Relaxed structures: Fm-3m KCl(100) on Pm-3m Na3OCl(100)

1 cell of KCl(100) on 1 of Na3OCl(100), with [01-1] along [010]; the film is strained by +0.5% and +0.5% in the plane and +0.2% along its normal. The learned potential PET-MAD placed the film on the substrate, for up to three pairs of terminations. DFT then relaxed up to 6 Å on each side of the interface, with the rest of the substrate held and the rest of the film rigid, and the same atoms of each slab alone.

The interface (11 Cl, 6 K, 15 Na and 5 O atoms), relaxed in r2SCAN+rVV10:
37
Lattice="4.4327 0 0 0 4.4327 0 0 0 51.2" pbc="T T F"
Na 2.217 2.217 6.589
Cl 4.425 0.002 6.695
Na 2.204 0.002 8.786
O 2.216 2.218 8.766
Na 4.432 2.222 8.781
Cl 4.429 0.008 10.991
Na 2.211 2.21 10.986
Na 2.216 0 13.199
Na 0 2.216 13.199
O 2.216 2.216 13.199
Cl 0 0 15.415
Na 2.216 2.216 15.415
Na 2.216 0 17.632
Na 0 2.216 17.632
O 2.216 2.216 17.632
Cl 0 0 19.848
Na 2.216 2.216 19.848
Na 2.216 0 22.064
Na 0 2.216 22.064
O 2.216 2.216 22.064
Cl 0.001 0 24.31
Na 2.218 2.214 24.289
Na 0.003 2.214 26.508
O 2.219 2.215 26.52
Na 2.221 4.431 26.504
Cl 0.003 4.431 28.834
K 2.219 2.215 29.07
K 0.006 4.428 32.081
Cl 2.223 2.212 32.161
K 2.224 2.212 35.236
Cl 0.008 4.428 35.236
Cl 2.224 2.212 38.361
K 0.008 4.428 38.361
K 2.235 2.22 41.489
Cl 0.003 4.427 41.487
Cl 2.224 2.21 44.607
K 0.008 4.428 44.59

The strained slab of Fm-3m KCl(100) alone (6 Cl and 6 K atoms), relaxed in r2SCAN+rVV10:
12
Lattice="4.4327 0 0 0 4.4327 0 0 0 28.8" pbc="T T F"
Cl 0.001 0.006 6.596
K 2.218 2.225 6.629
Cl 2.224 2.213 9.709
K 0.011 4.429 9.706
K 2.228 2.214 12.833
Cl 0.012 4.431 12.833
Cl 2.228 2.214 15.958
K 0.012 4.431 15.958
K 2.239 2.222 19.086
Cl 0.007 4.429 19.084
Cl 2.228 2.212 22.204
K 0.012 4.431 22.187

The interface (11 Cl, 6 K, 15 Na and 5 O atoms), relaxed in r2SCAN+rVV10:
37
Lattice="4.4327 0 0 0 4.4327 0 0 0 51.84" pbc="T T F"
Na 2.219 0 6.74
Na 0.001 2.216 6.743
O 2.213 2.216 6.779
Cl 4.425 0.006 8.941
Na 2.211 2.211 8.99
Na 2.216 0 11.209
Na 0 2.216 11.209
O 2.216 2.216 11.209
Cl 0 0 13.425
Na 2.216 2.216 13.425
Na 2.216 0 15.642
Na 0 2.216 15.642
O 2.216 2.216 15.642
Cl 0 0 17.858
Na 2.216 2.216 17.858
Na 2.216 0 20.075
Na 0 2.216 20.075
O 2.216 2.216 20.075
Cl 4.431 0.001 22.263
Na 2.217 2.209 22.296
O 2.213 2.213 24.521
Na 4.429 2.212 24.499
Na 2.209 4.43 24.502
Cl 4.425 4.426 26.539
Na 2.222 2.22 26.741
Cl 2.213 2.21 29.508
K 4.429 4.426 29.559
K 2.208 2.206 32.648
Cl 4.424 4.422 32.653
Cl 2.207 2.204 35.761
K 4.423 4.421 35.761
K 2.207 2.204 38.886
Cl 4.423 4.421 38.886
Cl 2.202 2.203 42.011
K 0.002 4.429 42.013
K 2.207 2.204 45.115
Cl 4.423 4.418 45.131
